Relaxed structures from a DFT study of interstitial C at the coincidence interface of Si-terminated CoSi2(111) with N-terminated WC-type TaN(0001)

They can include metastable forms and reference structures, such as a clean host or a free molecule. Learned potentials proposed many of the starting structures, and made any amorphous part.

A slab (CCo35N48Si70Ta36), relaxed in r2SCAN with the first 45 atoms held:
190
Lattice="9.3964 3.255 0 -7.5171 6.51 0 0 0 36.38" pbc="T T F"
Ta 7.834 2.741 13.385
Ta 1.243 6.477 13.397
Ta -1.62 7.061 13.447
Ta -4.402 7.584 13.423
Ta 0.34 1.654 13.502
Ta 5.021 3.206 13.506
Ta 2.19 3.766 13.502
Ta -0.641 4.386 13.514
Ta -3.502 4.877 13.504
Ta 6.88 5.431 13.491
Ta 4.037 5.917 13.502
Ta 3.084 8.672 13.487
N -1.221 1.073 14.719
N 1.466 8.096 14.665
N -2.223 3.815 14.759
N 5.325 4.849 14.752
N -0.349 6.086 14.77
N -5.903 7.038 14.83
N 4.295 7.526 14.759
N -1.121 8.677 14.821
N 3.455 2.626 14.873
N 0.604 3.313 14.901
N 2.375 5.402 14.858
N -3.159 6.54 14.853
Si 0.085 7.573 15.648
Si -4.241 7.507 15.932
Si 1.646 4.193 16.083
Si -0.588 0.895 16.301
Si -2.207 4.074 16.448
Si 5.314 4.475 16.415
Si 3.679 7.435 16.369
Co -2.213 6.383 16.715
Co -6.064 6.495 16.767
Co 6.92 2.899 16.895
Co 3.489 3.047 16.857
Co 1.75 6.306 16.904
Co -0.223 3.015 17.001
Co 5.385 6.49 17.513
Si -0.274 5.268 17.642
Si -4.089 5.486 17.621
Si 1.522 8.485 17.634
Si -2.158 1.924 17.802
Si 5.203 1.877 17.822
Si 1.625 2.029 17.787
Si 3.479 5.184 17.825
N 1.542 0.548 6.513
N 6.242 2.172 6.504
N 3.427 2.716 6.516
N 0.609 3.262 6.521
N -2.211 3.803 6.524
N 8.124 4.349 6.513
N 5.307 4.887 6.523
N 2.492 5.427 6.514
N -0.333 5.969 6.507
N -3.156 6.51 6.512
N 4.364 7.598 6.52
N 1.545 8.142 6.5
Ta 3.112 1.078 7.578
Ta 0.295 1.626 7.587
Ta 7.812 2.709 7.565
Ta 4.995 3.249 7.584
Ta 2.177 3.792 7.588
Ta -0.644 4.336 7.591
Ta -3.465 4.875 7.592
Ta 6.874 5.423 7.594
Ta 4.058 5.961 7.593
Ta 1.237 6.503 7.567
Ta -1.587 7.045 7.571
Ta 3.113 8.674 7.578
N 1.546 0.539 9.144
N 6.243 2.166 9.133
N 3.429 2.708 9.148
N 8.127 4.347 9.145
N 2.493 5.413 9.145
N -0.334 5.957 9.137
N -3.154 6.499 9.143
N 1.551 8.132 9.128
N 0.609 3.253 9.155
N -2.212 3.794 9.157
N 5.308 4.878 9.156
N 4.368 7.585 9.152
Ta 7.815 2.714 10.536
Ta 1.236 6.502 10.54
Ta -1.587 7.046 10.549
Ta 3.113 1.078 10.553
Ta 0.297 1.63 10.57
Ta 4.996 3.251 10.568
Ta 2.177 3.79 10.571
Ta -0.647 4.336 10.576
Ta -3.468 4.873 10.576
Ta 6.873 5.427 10.578
Ta 4.056 5.958 10.578
Ta 3.114 8.673 10.558
N 1.54 0.534 12.001
N -1.255 1.105 11.991
N 6.249 2.165 11.976
N 3.439 2.707 12.006
N 0.612 3.267 12.024
N -2.214 3.808 12.03
N 5.311 4.867 12.024
N 2.49 5.401 11.996
N -0.342 5.971 11.979
N -3.158 6.495 11.992
N 4.35 7.582 12.02
N 1.55 8.13 11.952
Si 3.429 3.01 19.25
Si 7.144 2.967 19.211
Si -6 6.287 19.151
Si -2.168 6.25 19.15
Si 1.56 6.269 19.194
Si -0.306 3.006 19.267
Si 5.277 6.146 19.615
Co -4.086 5.13 19.859
Co 1.535 8.437 19.932
Co 1.573 1.894 20.029
Co 5.278 1.871 20.041
Co -0.323 5.186 19.955
Co 3.377 5.133 20.097
Co 7.211 5.124 20.058
Si -0.3 0.81 20.792
Si -2.178 4.091 20.783
Si 1.505 4.061 20.816
Si -4.099 7.281 20.787
Si -0.327 7.336 20.779
Si 3.384 7.358 20.791
Si 5.301 4.008 20.858
Si 1.547 1.893 22.334
Si 5.304 1.883 22.349
Si -4.093 5.141 22.253
Si -0.337 5.16 22.299
Si 1.545 8.41 22.287
Si 3.414 5.141 22.381
Si 7.179 5.14 22.362
Co -0.334 0.803 23.083
Co -2.223 4.07 23.064
Co 1.526 4.062 23.107
Co 5.299 4.057 23.134
Co -4.098 7.291 23.07
Co -0.319 7.32 23.078
Co 3.428 7.331 23.077
Si -0.351 2.976 23.849
Si 3.411 2.957 23.849
Si -5.978 6.232 23.844
Si -2.208 6.233 23.828
Si 7.189 2.971 23.866
Si 1.55 6.237 23.863
Si 5.301 6.239 23.876
Si -0.337 0.809 25.386
Si -2.212 4.066 25.37
Si 1.538 4.053 25.402
Si 5.321 4.064 25.428
Si -4.091 7.31 25.377
Si -0.318 7.319 25.382
Si 3.411 7.309 25.386
Co -0.347 2.975 26.149
Co 3.426 2.968 26.144
Co -5.988 6.228 26.139
Co -2.191 6.24 26.125
Co 7.212 2.961 26.172
Co 1.532 6.215 26.176
Co 5.31 6.246 26.197
Si 1.54 1.89 26.932
Si 5.317 1.902 26.932
Si 3.419 5.14 26.924
Si 7.192 5.128 26.942
Si -4.088 5.167 26.878
Si -0.357 5.124 26.961
Si 1.567 8.37 26.974
Si -0.332 2.946 28.431
Si 3.421 2.998 28.433
Si -5.98 6.25 28.435
Si -2.188 6.28 28.413
Si 7.265 2.927 28.476
Si 1.451 6.153 28.464
Si 5.313 6.203 28.491
Co 1.525 1.895 29.228
Co 5.353 1.913 29.23
Co 7.205 5.1 29.226
Co 3.391 5.155 29.204
Co -4.067 5.34 29.164
Co -0.465 5.083 29.294
Co 1.659 8.3 29.301
Si 5.283 4.055 29.849
Si -4.077 7.464 29.841
Si -0.31 0.756 29.89
Si 1.517 4.056 29.883
Si -0.315 7.301 29.909
Si 3.522 7.223 30.144
Si -2.28 3.927 30.161
C -4.078 4.236 30.559

A slab (CCo35N48Si70Ta36), relaxed in r2SCAN with the first 45 atoms held:
190
Lattice="9.3964 3.255 0 -7.5171 6.51 0 0 0 36.38" pbc="T T F"
Ta 7.834 2.741 13.385
Ta 1.243 6.477 13.397
Ta -1.62 7.061 13.447
Ta -4.402 7.584 13.423
Ta 0.34 1.654 13.502
Ta 5.021 3.206 13.506
Ta 2.19 3.766 13.502
Ta -0.641 4.386 13.514
Ta -3.502 4.877 13.504
Ta 6.88 5.431 13.491
Ta 4.037 5.917 13.502
Ta 3.084 8.672 13.487
N -1.221 1.073 14.719
N 1.466 8.096 14.665
N -2.223 3.815 14.759
N 5.325 4.849 14.752
N -0.349 6.086 14.77
N -5.903 7.038 14.83
N 4.295 7.526 14.759
N -1.121 8.677 14.821
N 3.455 2.626 14.873
N 0.604 3.313 14.901
N 2.375 5.402 14.858
N -3.159 6.54 14.853
Si 0.085 7.573 15.648
Si -4.241 7.507 15.932
Si 1.646 4.193 16.083
Si -0.588 0.895 16.301
Si -2.207 4.074 16.448
Si 5.314 4.475 16.415
Si 3.679 7.435 16.369
Co -2.213 6.383 16.715
Co -6.064 6.495 16.767
Co 6.92 2.899 16.895
Co 3.489 3.047 16.857
Co 1.75 6.306 16.904
Co -0.223 3.015 17.001
Co 5.385 6.49 17.513
Si -0.274 5.268 17.642
Si -4.089 5.486 17.621
Si 1.522 8.485 17.634
Si -2.158 1.924 17.802
Si 5.203 1.877 17.822
Si 1.625 2.029 17.787
Si 3.479 5.184 17.825
N 1.542 0.548 6.513
N 6.242 2.172 6.504
N 3.427 2.716 6.516
N 0.609 3.262 6.521
N -2.211 3.803 6.524
N 8.124 4.349 6.513
N 5.307 4.887 6.523
N 2.492 5.427 6.514
N -0.333 5.969 6.507
N -3.156 6.51 6.512
N 4.364 7.598 6.52
N 1.545 8.142 6.5
Ta 3.112 1.078 7.578
Ta 0.295 1.626 7.587
Ta 7.812 2.709 7.565
Ta 4.995 3.249 7.584
Ta 2.177 3.792 7.588
Ta -0.644 4.336 7.591
Ta -3.465 4.875 7.592
Ta 6.874 5.423 7.594
Ta 4.058 5.961 7.593
Ta 1.237 6.503 7.567
Ta -1.587 7.045 7.571
Ta 3.113 8.674 7.578
N 1.546 0.539 9.144
N 6.243 2.166 9.133
N 3.429 2.708 9.148
N 8.127 4.347 9.145
N 2.493 5.413 9.145
N -0.334 5.957 9.137
N -3.154 6.499 9.143
N 1.551 8.132 9.128
N 0.609 3.253 9.154
N -2.212 3.794 9.157
N 5.308 4.878 9.156
N 4.368 7.585 9.152
Ta 7.815 2.714 10.536
Ta 1.236 6.502 10.54
Ta -1.587 7.046 10.549
Ta 3.113 1.078 10.553
Ta 0.297 1.63 10.57
Ta 4.996 3.251 10.568
Ta 2.177 3.79 10.571
Ta -0.647 4.337 10.576
Ta -3.468 4.873 10.576
Ta 6.873 5.427 10.578
Ta 4.056 5.958 10.577
Ta 3.114 8.674 10.558
N 1.54 0.534 12.001
N -1.255 1.105 11.991
N 6.249 2.165 11.976
N 3.439 2.707 12.006
N 0.612 3.267 12.024
N -2.214 3.808 12.03
N 5.311 4.867 12.024
N 2.49 5.401 11.996
N -0.342 5.971 11.979
N -3.158 6.495 11.992
N 4.35 7.582 12.02
N 1.55 8.13 11.952
Si -2.168 6.251 19.15
Si 7.145 2.967 19.21
Si -5.998 6.286 19.152
Si 1.558 6.268 19.196
Si -0.305 3.004 19.267
Si 3.428 3.01 19.253
Si 5.278 6.145 19.614
Co -4.083 5.129 19.862
Co 1.536 8.438 19.931
Co 1.574 1.892 20.028
Co 5.278 1.87 20.039
Co -0.327 5.184 19.953
Co 3.376 5.136 20.096
Co 7.212 5.125 20.058
Si -0.298 0.812 20.792
Si 5.301 4.008 20.849
Si -2.177 4.089 20.786
Si 1.503 4.059 20.808
Si -4.098 7.282 20.787
Si -0.328 7.334 20.774
Si 3.385 7.36 20.785
Si 1.552 1.893 22.333
Si 5.304 1.882 22.346
Si -4.093 5.144 22.26
Si -0.333 5.157 22.299
Si 1.544 8.415 22.287
Si 3.413 5.143 22.381
Si 7.179 5.141 22.361
Co -0.331 0.81 23.083
Co -2.222 4.069 23.073
Co 1.531 4.06 23.096
Co 5.294 4.056 23.119
Co -4.092 7.293 23.072
Co -0.318 7.321 23.069
Co 3.424 7.336 23.073
Si 7.187 2.974 23.845
Si -5.977 6.235 23.849
Si -2.203 6.232 23.834
Si -0.347 2.981 23.86
Si 3.412 2.959 23.866
Si 1.549 6.236 23.857
Si 5.297 6.238 23.866
Si -0.331 0.826 25.387
Si -2.231 4.049 25.389
Si 1.544 4.058 25.384
Si 5.297 4.053 25.405
Si -4.088 7.315 25.377
Si -0.326 7.314 25.376
Si 3.419 7.321 25.385
Co 7.195 2.984 26.135
Co -5.966 6.247 26.149
Co -2.215 6.221 26.132
Co -0.333 2.992 26.165
Co 3.413 2.965 26.178
Co 1.545 6.217 26.16
Co 5.281 6.214 26.182
Si 1.529 1.894 26.949
Si 5.344 1.87 26.9
Si -4.101 5.136 26.928
Si 7.183 5.153 26.942
Si 1.552 8.41 26.914
Si 3.41 5.133 26.96
Si -0.343 5.152 26.963
Si 3.534 2.937 28.409
Si 7.191 2.991 28.423
Si -2.264 6.24 28.418
Si -5.975 6.265 28.442
Si 1.504 6.271 28.421
Si -0.351 3.027 28.455
Si 5.242 6.184 28.494
Co -2.197 1.914 29.236
Co 5.315 1.881 29.206
Co -4.139 5.126 29.215
Co 1.557 8.414 29.195
Co 1.571 1.93 29.284
Co 3.323 5.058 29.337
Co -0.44 5.224 29.272
C 2.271 3.514 29.697
Si -0.329 0.792 29.838
Si -2.283 4.07 29.846
Si 5.367 4.038 29.891
Si -4.052 7.263 29.896
Si 3.391 7.308 29.864
Si -0.319 7.41 29.86
Si 1.343 4.836 30.507

A slab (CCo35N48Si70Ta36), relaxed in r2SCAN with the first 45 atoms held:
190
Lattice="9.3964 3.255 0 -7.5171 6.51 0 0 0 36.38" pbc="T T F"
Ta 7.834 2.741 13.385
Ta 1.243 6.477 13.397
Ta -1.62 7.061 13.447
Ta -4.402 7.584 13.423
Ta 0.34 1.654 13.502
Ta 5.021 3.206 13.506
Ta 2.19 3.766 13.502
Ta -0.641 4.386 13.514
Ta -3.502 4.877 13.504
Ta 6.88 5.431 13.491
Ta 4.037 5.917 13.502
Ta 3.084 8.672 13.487
N -1.221 1.073 14.719
N 1.466 8.096 14.665
N -2.223 3.815 14.759
N 5.325 4.849 14.752
N -0.349 6.086 14.77
N -5.903 7.038 14.83
N 4.295 7.526 14.759
N -1.121 8.677 14.821
N 3.455 2.626 14.873
N 0.604 3.313 14.901
N 2.375 5.402 14.858
N -3.159 6.54 14.853
Si 0.085 7.573 15.648
Si -4.241 7.507 15.932
Si 1.646 4.193 16.083
Si -0.588 0.895 16.301
Si -2.207 4.074 16.448
Si 5.314 4.475 16.415
Si 3.679 7.435 16.369
Co -2.213 6.383 16.715
Co -6.064 6.495 16.767
Co 6.92 2.899 16.895
Co 3.489 3.047 16.857
Co 1.75 6.306 16.904
Co -0.223 3.015 17.001
Co 5.385 6.49 17.513
Si -0.274 5.268 17.642
Si -4.089 5.486 17.621
Si 1.522 8.485 17.634
Si -2.158 1.924 17.802
Si 5.203 1.877 17.822
Si 1.625 2.029 17.787
Si 3.479 5.184 17.825
N 1.542 0.548 6.513
N 6.242 2.172 6.504
N 3.427 2.716 6.516
N 0.609 3.262 6.521
N -2.211 3.803 6.524
N 8.124 4.349 6.513
N 5.307 4.887 6.523
N 2.492 5.427 6.514
N -0.333 5.969 6.507
N -3.156 6.51 6.512
N 4.364 7.598 6.519
N 1.545 8.142 6.5
Ta 3.112 1.078 7.578
Ta 0.295 1.626 7.587
Ta 7.812 2.709 7.565
Ta 4.995 3.249 7.584
Ta 2.178 3.792 7.588
Ta -0.644 4.336 7.591
Ta -3.465 4.875 7.592
Ta 6.874 5.423 7.594
Ta 4.058 5.961 7.593
Ta 1.237 6.503 7.567
Ta -1.587 7.045 7.571
Ta 3.113 8.674 7.578
N 1.546 0.539 9.144
N 6.243 2.166 9.133
N 3.429 2.708 9.148
N 8.127 4.347 9.144
N 2.493 5.413 9.145
N -0.334 5.957 9.137
N -3.154 6.499 9.143
N 1.551 8.132 9.128
N 0.609 3.253 9.154
N -2.212 3.794 9.157
N 5.308 4.878 9.156
N 4.368 7.585 9.152
Ta 7.815 2.714 10.536
Ta 1.236 6.502 10.54
Ta -1.587 7.046 10.549
Ta 3.113 1.078 10.553
Ta 0.297 1.63 10.57
Ta 4.996 3.251 10.568
Ta 2.177 3.79 10.571
Ta -0.647 4.337 10.576
Ta -3.468 4.873 10.576
Ta 6.873 5.427 10.578
Ta 4.056 5.958 10.577
Ta 3.114 8.674 10.558
N 1.54 0.534 12.001
N -1.255 1.105 11.991
N 6.249 2.165 11.976
N 3.439 2.707 12.006
N 0.612 3.267 12.024
N -2.214 3.808 12.03
N 5.311 4.867 12.024
N 2.49 5.401 11.996
N -0.342 5.971 11.979
N -3.158 6.495 11.992
N 4.35 7.582 12.02
N 1.55 8.13 11.952
Si 7.143 2.963 19.211
Si -2.168 6.247 19.151
Si -5.997 6.284 19.152
Si 1.56 6.266 19.197
Si -0.303 2.998 19.269
Si 3.429 3.006 19.251
Si 5.282 6.14 19.614
Co -4.084 5.124 19.858
Co 1.536 8.436 19.931
Co 1.577 1.885 20.032
Co 5.275 1.865 20.039
Co -0.324 5.18 19.951
Co 3.379 5.131 20.095
Co 7.216 5.118 20.059
Si -0.295 0.807 20.799
Si 5.303 4.003 20.848
Si -2.175 4.084 20.782
Si 1.505 4.054 20.803
Si -4.097 7.272 20.794
Si -0.328 7.331 20.771
Si 3.386 7.357 20.78
Si 1.553 1.879 22.339
Si 5.298 1.873 22.346
Si -4.089 5.131 22.258
Si -0.331 5.155 22.297
Si 1.54 8.411 22.287
Si 3.416 5.134 22.377
Si 7.183 5.135 22.363
Co -0.332 0.801 23.096
Co 5.296 4.047 23.118
Co -2.212 4.066 23.066
Co 1.533 4.052 23.088
Co -4.09 7.273 23.086
Co -0.326 7.318 23.066
Co 3.422 7.328 23.064
Si 1.547 6.232 23.846
Si 3.414 2.945 23.855
Si -0.343 2.974 23.869
Si 7.188 2.966 23.86
Si -5.977 6.223 23.863
Si -2.201 6.222 23.861
Si 5.302 6.235 23.852
Si -0.33 0.813 25.401
Si -2.221 4.048 25.374
Si 1.543 4.041 25.373
Si 5.306 4.051 25.404
Si -4.083 7.292 25.401
Si -0.336 7.32 25.366
Si 3.421 7.303 25.372
Co 1.521 6.206 26.149
Co -0.334 2.988 26.184
Co 3.411 2.961 26.152
Co 7.185 2.969 26.164
Co -5.969 6.212 26.164
Co -2.188 6.207 26.176
Co 5.302 6.225 26.159
Si 1.54 1.867 26.941
Si 5.299 1.878 26.923
Si -0.336 5.131 26.947
Si 3.456 5.108 26.927
Si 7.184 5.148 26.947
Si 1.539 8.426 26.933
Si -4.084 5.136 26.963
Si 1.766 6.333 28.284
Si 3.427 2.959 28.443
Si 7.18 2.975 28.449
Si 5.29 6.217 28.45
Si -0.338 3.029 28.48
Si -5.982 6.202 28.474
Si -2.151 6.187 28.475
C -0.586 4.984 29.069
Co 5.28 1.831 29.215
Co -2.199 1.907 29.232
Co 1.478 1.881 29.238
Co -4.045 5.148 29.263
Co 3.403 5.147 29.277
Co 1.539 8.337 29.282
Si -4.149 7.324 29.839
Si -0.363 0.74 29.862
Si 5.303 4.032 29.854
Si -2.192 4.055 29.891
Si 3.464 7.33 29.934
Si 1.761 3.825 30.113
Co 0.865 5.823 30.111
Si -0.425 7.598 30.109
